Relaxed crystal structures

Y2Zr2N3 (R-3m), relaxed in r2SCAN:
{"group": "R-3m", "cell": {"a": 3.363, "c": 32.947}, "sites": [["Y", "6c", 0, 0, 0.3759], ["Zr", "6c", 0, 0, 0.1244], ["N", "3a", 0, 0, 0], ["N", "6c", 0, 0, 0.2444]]}

Y4ZrN5 (I4/m), relaxed in r2SCAN:
{"group": "I4/m", "cell": {"a": 7.617, "c": 4.824}, "sites": [["Y", "8h", 0.2008, 0.3996, 0], ["Zr", "2a", 0, 0, 0], ["N", "2b", 0, 0, 0.5], ["N", "8h", 0.0953, 0.7132, 0]]}

Y4ZrN5 (C2/m), relaxed in r2SCAN:
{"group": "C2/m", "cell": {"a": 11.316, "b": 3.402, "c": 8.361, "beta": 119.62}, "sites": [["Zr", "2a", 0, 0, 0], ["Y", "4i", 0.7998, 0, 0.1982], ["Y", "4i", 0.5997, 0, 0.3985], ["N", "2c", 0, 0, 0.5], ["N", "4i", 0.1928, 0, 0.2867], ["N", "4i", 0.4071, 0, 0.0931]]}

Zr6C2N (P42/mnm), relaxed in r2SCAN:
{"group": "P4_2/mnm", "cell": {"a": 5.473, "c": 10.111}, "sites": [["Zr", "4f", 0.2971, 0.2971, 0], ["Zr", "8j", 0.2981, 0.2981, 0.3357], ["C", "4e", 0, 0, 0.3325], ["N", "2a", 0, 0, 0]]}

Zr6C2N (C2/m), relaxed in r2SCAN:
{"group": "C2/m", "cell": {"a": 5.738, "b": 9.945, "c": 5.676, "beta": 109.6}, "sites": [["N", "2a", 0, 0, 0], ["C", "4g", 0, 0.3331, 0], ["Zr", "4i", 0.7462, 0, 0.2336], ["Zr", "8j", 0.2434, 0.1657, 0.2344]]}
